Relaxed structures: Fm-3m Al(110) on Fm-3m Co2MnAl(110)

2 cells of Al(110) on 1 of Co2MnAl(110), with [001] along [1-10]; the film is strained by +0.4% and +0.4% in the plane and +0.0% along its normal. The learned potential PET-MAD placed the film on the substrate, for up to three pairs of terminations. DFT then relaxed up to 6 Å on each side of the interface, with the rest of the substrate held and the rest of the film rigid, and the same atoms of each slab alone.

The interface (Al24Co12Mn6), relaxed in r2SCAN+rVV10:
42
Lattice="3.992 0 0 0 5.6456 0 0 0 36" pbc="T T F"
Al 1.996 0 6.513
Co 0 1.411 6.513
Mn 1.996 2.823 6.513
Co 0 4.234 6.513
Mn 0 0 8.509
Co 1.996 1.411 8.509
Al 0 2.823 8.509
Co 1.996 4.234 8.509
Al 1.996 0 10.505
Co 0 1.411 10.505
Mn 1.996 2.823 10.505
Co 0 4.234 10.505
Mn 0 0 12.499
Co 1.996 1.405 12.502
Al 0 2.823 12.507
Co 1.996 4.241 12.502
Al 1.996 0 14.502
Co 0 1.403 14.514
Mn 1.996 2.823 14.473
Co 3.992 4.242 14.514
Al 0 2.823 16.45
Co 1.996 1.45 16.517
Co 1.996 4.196 16.517
Mn 0 0 16.564
Al 1.996 0 18.409
Al 1.996 2.823 18.445
Al 0 1.407 19.73
Al 0 4.239 19.729
Al 1.996 0 21.184
Al 1.996 2.823 21.197
Al 0 1.413 22.591
Al 0 4.233 22.591
Al 1.996 0 24.078
Al 1.996 2.823 24.078
Al 3.99 1.408 25.513
Al 3.99 4.231 25.513
Al 1.995 2.817 26.881
Al 1.995 5.64 26.881
Al 3.991 1.399 28.347
Al 3.991 4.222 28.347
Al 1.995 2.808 29.656
Al 1.995 5.631 29.656

The strained slab of Fm-3m Al(110) alone (Al18), relaxed in r2SCAN+rVV10:
18
Lattice="3.992 0 0 0 5.6456 0 0 0 25.6" pbc="T T F"
Al 2 0.001 7.152
Al 2 2.824 7.152
Al 0.004 1.413 8.442
Al 0.004 4.236 8.442
Al 2 0.003 9.922
Al 2 2.825 9.922
Al 0.004 1.415 11.316
Al 0.004 4.238 11.316
Al 2 0.006 12.794
Al 2 2.828 12.794
Al 0.003 1.414 14.229
Al 0.003 4.237 14.229
Al 2 0 15.597
Al 2 2.823 15.597
Al 0.004 1.405 17.063
Al 0.004 4.228 17.063
Al 2 2.814 18.372
Al 2 5.637 18.372
